Relaxed surfaces of MoGe3O8 (C2/m)

Miller indices refer to the conventional cell with roughly a = 9.0 Å, b = 5.9 Å, c = 4.5 Å, beta = 90.3°. A slab's termination, or an adsorbate's site, needn't be the most stable one. Unless it was free, the lattice is the bulk crystal's, which may come from another functional.

A (20-1) slab (24 Ge, 8 Mo and 64 O atoms), relaxed in r2SCAN:
96
Lattice="7 0 0 1.9854 10.7435 0 0 0 26.5311" pbc="T T F"
O 3.49 0.086 7.293
O 2.269 2.58 7.292
O 7.982 5.458 7.293
O 6.761 7.952 7.292
Mo 1.623 4.016 8.203
O 3.495 4.886 8.231
Mo 6.116 9.388 8.203
O 7.988 10.257 8.231
O 6.751 3.148 8.323
O 4.244 8.52 8.323
O 1.12 0.502 8.424
O 5.613 5.874 8.424
O 4.639 2.162 8.486
O 2.132 7.533 8.486
Ge 2.876 1.33 8.555
Ge 7.369 6.701 8.555
Ge 6.383 1.315 8.676
Ge 5.114 4.031 8.685
Ge 3.875 6.687 8.676
Ge 2.607 9.402 8.685
O 3.486 0.003 9.744
O 2.257 2.649 9.745
O 7.979 5.375 9.744
O 6.75 8.021 9.745
O 6.396 1.231 10.461
O 5.06 4.097 10.465
O 3.889 6.602 10.461
O 2.553 9.469 10.465
Ge 2.23 2.672 11.62
O 7.536 3.505 11.6
O 2.743 4.537 11.632
Ge 7.985 5.338 11.617
Ge 6.723 8.044 11.62
O 5.029 8.876 11.6
O 7.236 9.908 11.632
Ge 5.478 10.709 11.617
O 1.731 0.791 11.694
O 3.916 1.81 11.697
O 6.224 6.163 11.694
O 1.409 7.182 11.697
Mo 5.732 2.662 11.764
Ge 4.48 5.349 11.779
Mo 3.225 8.033 11.764
Ge 8.973 10.72 11.779
O 6.398 1.232 13.006
O 5.068 4.081 13.004
O 3.891 6.604 13.006
O 2.561 9.453 13.004
O 2.184 2.734 13.525
O 1.007 5.257 13.527
O 6.677 8.106 13.525
O 5.499 10.629 13.527
Mo 2.85 1.304 14.767
O 4.666 2.156 14.835
O 6.851 3.175 14.838
Ge 1.595 3.989 14.752
Mo 7.343 6.676 14.767
O 2.159 7.528 14.835
O 4.344 8.547 14.838
Ge 6.088 9.361 14.752
O 1.046 0.462 14.931
Ge 6.352 1.294 14.911
Ge 5.089 4 14.914
O 3.332 4.801 14.899
O 5.539 5.833 14.931
Ge 3.845 6.666 14.911
Ge 2.582 9.372 14.914
O 7.825 10.173 14.899
O 2.186 2.736 16.07
O 1.015 5.241 16.066
O 6.679 8.107 16.07
O 5.507 10.613 16.066
O 6.325 1.317 16.786
O 5.096 3.963 16.787
O 3.818 6.689 16.786
O 2.589 9.335 16.787
Ge 7.96 5.307 17.846
Ge 5.453 10.679 17.846
Ge 2.199 2.651 17.855
Ge 6.692 8.023 17.855
O 3.943 1.805 18.045
Ge 5.706 2.637 17.976
O 1.436 7.176 18.045
Ge 3.199 8.008 17.976
O 7.462 3.464 18.108
O 4.955 8.836 18.108
O 1.831 0.818 18.208
O 6.324 6.19 18.208
O 2.579 4.452 18.3
Mo 4.452 5.322 18.328
O 7.072 9.824 18.3
Mo 8.945 10.693 18.328
O 6.314 1.386 19.239
O 5.093 3.88 19.239
O 3.806 6.758 19.239
O 2.585 9.252 19.239

A (31-1) slab (18 Ge, 6 Mo and 48 O atoms), relaxed in r2SCAN with the first 28 atoms held:
72
Lattice="7 0 0 0.3733 7.4253 0 0 0 28.2249" pbc="T T F"
O 4.622 0.594 11.635
O 0.952 4.137 11.838
O 3.827 5.615 11.839
O 6.818 1.522 12.072
Mo 1.612 2.308 12.375
Ge 5.112 2.308 12.375
O 3.406 3.094 12.678
O 2.272 0.479 12.912
O 6.77 6.426 12.911
O 5.602 4.022 13.115
Ge 0.358 4.741 13.512
Ge 3.858 4.741 13.512
O 2.115 5.461 13.909
O 5.072 1.578 14.112
O 0.946 3.057 14.113
O 4.311 6.389 14.346
Ge 2.605 7.175 14.649
Mo 6.105 7.175 14.649
O 0.526 0.535 14.952
O 3.89 3.867 15.185
O 6.764 5.346 15.186
O 2.721 1.463 15.389
Ge 0.978 2.183 15.786
Ge 4.478 2.183 15.786
O 6.234 2.902 16.183
O 5.066 0.498 16.387
O 2.565 6.445 16.386
O 1.43 3.83 16.62
O 0.439 6.965 6.045
O 6.221 1.669 7.36
Mo 0.173 0.086 7.621
Ge 3.664 0.134 7.886
O 1.818 0.995 7.908
O 5.208 4.139 8.441
O 3.892 1.908 8.544
O 0.899 5.908 8.453
Ge 5.749 2.44 8.965
Ge 2.228 2.434 9.134
O 0.541 3.194 9.234
O 6.28 0.68 9.516
O 3.81 6.747 9.552
O 2.651 4.149 9.682
Mo 4.538 4.853 10.023
Ge 0.986 4.965 10.084
O 6.291 5.644 10.474
O 2.259 1.51 10.642
O 5.178 3.008 10.651
O 1.496 6.591 10.904
Ge 6.731 7.313 11.22
Ge 3.261 7.258 11.273
Mo 3.201 4.635 16.945
Ge 6.725 4.584 16.896
O 5.014 5.357 17.244
O 0.989 1.333 17.471
O 3.906 2.821 17.452
O 7.189 6.287 17.689
Ge 1.944 7.091 17.994
Ge 5.46 7.036 18.137
O 3.361 0.401 18.49
O 6.793 3.691 18.624
O 2.47 5.407 18.669
O 5.59 1.234 18.956
Ge 3.951 2.115 19.095
Mo 0.492 1.917 19.537
O 0.991 0.189 19.698
O 2.255 2.63 19.681
O 5.331 6.156 19.723
Ge 5.971 4.579 19.985
O 4.586 3.461 20.169
Ge 2.206 4.94 20.609
O 0.416 4.813 20.954
O 6.909 2.215 21.076

A (201) slab (24 Ge, 8 Mo and 64 O atoms), relaxed in r2SCAN:
96
Lattice="6.9574 0 0 -1.8783 10.7132 0 0 0 28.0563" pbc="T T F"
O 4.18 1.304 6.892
O -0.238 6.661 6.893
O 1.364 2.635 7.883
O 3.904 7.991 7.884
Mo 4.121 1.334 8.543
Mo -0.297 6.691 8.544
O 2.327 0.428 8.922
O 5.886 2.262 8.941
O 3.684 3.292 8.926
O 0.106 4.743 8.95
O 4.866 5.785 8.923
O 1.468 7.618 8.941
O -0.734 8.648 8.926
O 2.646 10.099 8.95
Ge 0.707 1.483 9.114
Ge 1.841 3.869 9.117
Ge 3.247 6.839 9.114
Ge 4.38 9.225 9.118
Ge 5.37 4.023 9.321
Ge 0.952 9.38 9.321
O 6.857 0.048 9.771
O 2.439 5.404 9.771
O 1.279 2.672 10.383
O 3.818 8.028 10.383
O 4.004 1.387 11.14
O 5.453 3.982 11.1
O -0.414 6.744 11.14
O 1.035 9.339 11.1
Ge 3.466 0.04 12.315
O 1.669 0.695 12.324
Ge 4.704 2.659 12.315
O 3.062 3.629 12.322
Ge 6.005 5.397 12.315
O 4.209 6.052 12.324
Ge 0.286 8.016 12.315
O -1.356 8.986 12.321
O 6.378 1.743 12.381
O 0.819 4.683 12.378
O 1.96 7.1 12.381
O 3.358 10.039 12.378
Mo 1.239 2.688 12.478
Mo 3.779 8.045 12.478
Ge 6.94 0.004 12.659
Ge 2.523 5.361 12.659
O 5.429 3.995 13.505
O 1.012 9.352 13.505
O 3.985 1.396 13.591
O -0.433 6.753 13.591
O 2.61 5.318 14.465
O -1.808 10.675 14.465
O 1.165 2.719 14.552
O 3.705 8.076 14.552
Ge 4.072 1.353 15.397
Ge -0.346 6.71 15.397
Mo 5.355 4.026 15.578
Mo 0.937 9.383 15.578
O 2.386 0.662 15.732
Ge 0.589 1.317 15.742
O 5.776 2.031 15.678
O 3.533 3.085 15.735
Ge 1.89 4.055 15.741
O 0.216 4.971 15.675
O 4.925 6.019 15.732
Ge 3.129 6.674 15.742
O 1.358 7.388 15.678
O -0.885 8.441 15.735
Ge 4.43 9.411 15.741
O 2.756 10.328 15.675
O 2.591 5.327 16.916
O -1.827 10.683 16.916
O 1.142 2.732 16.957
O 3.681 8.089 16.957
O 5.316 4.043 17.673
O 0.898 9.399 17.673
O 4.156 1.31 18.285
O -0.262 6.666 18.285
Ge 1.225 2.691 18.735
Ge 3.765 8.048 18.735
Ge 4.754 2.846 18.939
Ge 5.887 5.231 18.942
Ge 0.336 8.202 18.939
Ge 1.47 10.588 18.942
O 1.728 0.93 19.134
O 6.488 1.972 19.107
O 2.91 3.422 19.13
O 0.709 4.452 19.116
O 4.268 6.286 19.134
O 2.071 7.328 19.106
O -1.508 8.779 19.13
O 3.248 9.809 19.116
Mo 6.892 0.024 19.513
Mo 2.474 5.38 19.512
O 5.23 4.08 20.173
O 0.812 9.436 20.173
O 6.833 0.053 21.164
O 2.415 5.41 21.163
